Relaxed surfaces of Re5Al8 (I4/mmm)

Miller indices refer to the conventional cell with roughly a = 3.1 Å, c = 37.9 Å. A slab's termination, or an adsorbate's site, needn't be the most stable one. Unless it was free, the lattice is the bulk crystal's, which may come from another functional.

A (001) slab (8 Al and 5 Re atoms, net moment 0.2 μB), relaxed in r2SCAN with the first 7 atoms held:
13
Lattice="3.1685 0 0 0 3.1685 0 0 0 31.4095" pbc="T T F"
Al 0 0 6.178
Re 1.584 1.584 7.415
Al 0 0 8.792
Al 1.584 1.584 10.262
Re 0 0 11.603
Al 1.584 1.584 13.038
Re 0 0 14.473
Al 1.584 1.584 15.829
Al 0 0 17.347
Re 1.584 1.584 18.707
Al 0 0 20.107
Re 1.584 1.584 21.575
Al 0 0 22.796

A (001) slab with F added as an adsorbate (32 Al, 1 F and 20 Re atoms, net moment 0.7 μB), relaxed in r2SCAN with the first 28 atoms held:
53
Lattice="6.337 0 0 0 6.337 0 0 0 31.4095" pbc="T T F"
Al 0 0 6.178
Al 3.169 0 6.178
Al 0 3.169 6.178
Al 3.169 3.169 6.178
Re 1.584 1.584 7.415
Re 4.753 1.584 7.415
Re 1.584 4.753 7.415
Re 4.753 4.753 7.415
Al 0 0 8.792
Al 3.169 0 8.792
Al 0 3.169 8.792
Al 3.169 3.169 8.792
Al 1.584 1.584 10.262
Al 4.753 1.584 10.262
Al 1.584 4.753 10.262
Al 4.753 4.753 10.262
Re 0 0 11.603
Re 3.169 0 11.603
Re 0 3.169 11.603
Re 3.169 3.169 11.603
Al 1.584 1.584 13.038
Al 4.753 1.584 13.038
Al 1.584 4.753 13.038
Al 4.753 4.753 13.038
Re 0 0 14.473
Re 3.169 0 14.473
Re 0 3.169 14.473
Re 3.169 3.169 14.473
Al 1.584 1.584 15.836
Al 4.753 1.584 15.836
Al 1.584 4.753 15.836
Al 4.753 4.753 15.836
Al 0 0 17.353
Al 3.169 0 17.352
Al 0 3.169 17.352
Al 3.169 3.169 17.354
Re 1.583 1.583 18.719
Re 4.754 1.583 18.719
Re 1.583 4.754 18.719
Re 4.754 4.754 18.719
Al 0 0 20.129
Al 3.169 0 20.108
Al 0 3.169 20.108
Al 3.169 3.169 20.116
Re 1.568 1.568 21.557
Re 4.769 1.568 21.557
Re 1.568 4.769 21.557
Re 4.769 4.769 21.557
Al 3.169 0 22.8
Al 0 3.169 22.8
Al 3.169 3.169 22.779
Al 0 0 23.039
F 0 0 24.717

A (001) slab with F added as an adsorbate (32 Al, 1 F and 20 Re atoms, net moment 0.8 μB), relaxed in r2SCAN with the first 28 atoms held:
53
Lattice="6.337 0 0 0 6.337 0 0 0 31.4095" pbc="T T F"
Al 0 0 6.124
Al 3.169 0 6.124
Al 0 3.169 6.124
Al 3.169 3.169 6.124
Re 1.584 1.584 7.345
Re 4.753 1.584 7.345
Re 1.584 4.753 7.345
Re 4.753 4.753 7.345
Al 0 0 8.814
Al 3.169 0 8.814
Al 0 3.169 8.814
Al 3.169 3.169 8.814
Re 1.584 1.584 10.221
Re 4.753 1.584 10.221
Re 1.584 4.753 10.221
Re 4.753 4.753 10.221
Al 0 0 11.562
Al 3.169 0 11.562
Al 0 3.169 11.562
Al 3.169 3.169 11.562
Al 1.584 1.584 13.096
Al 4.753 1.584 13.096
Al 1.584 4.753 13.096
Al 4.753 4.753 13.096
Re 0 0 14.437
Re 3.169 0 14.437
Re 0 3.169 14.437
Re 3.169 3.169 14.437
Al 1.573 1.573 15.865
Al 4.764 1.573 15.865
Al 1.573 4.764 15.865
Al 4.764 4.764 15.865
Re 0 0 17.32
Re 3.169 0 17.298
Re 0 3.169 17.298
Re 3.169 3.169 17.262
Al 1.596 1.596 18.638
Al 4.741 1.596 18.638
Al 1.596 4.741 18.638
Al 4.741 4.741 18.638
Al 0 0 20.1
Al 3.169 0 20.109
Al 0 3.169 20.109
Al 3.169 3.169 20.167
Re 1.587 1.587 21.48
Re 4.75 1.587 21.48
Re 1.587 4.75 21.48
Re 4.75 4.75 21.48
Al 0 0 22.715
Al 3.169 0 22.722
Al 0 3.169 22.722
Al 3.169 3.169 22.933
F 3.169 3.169 24.613
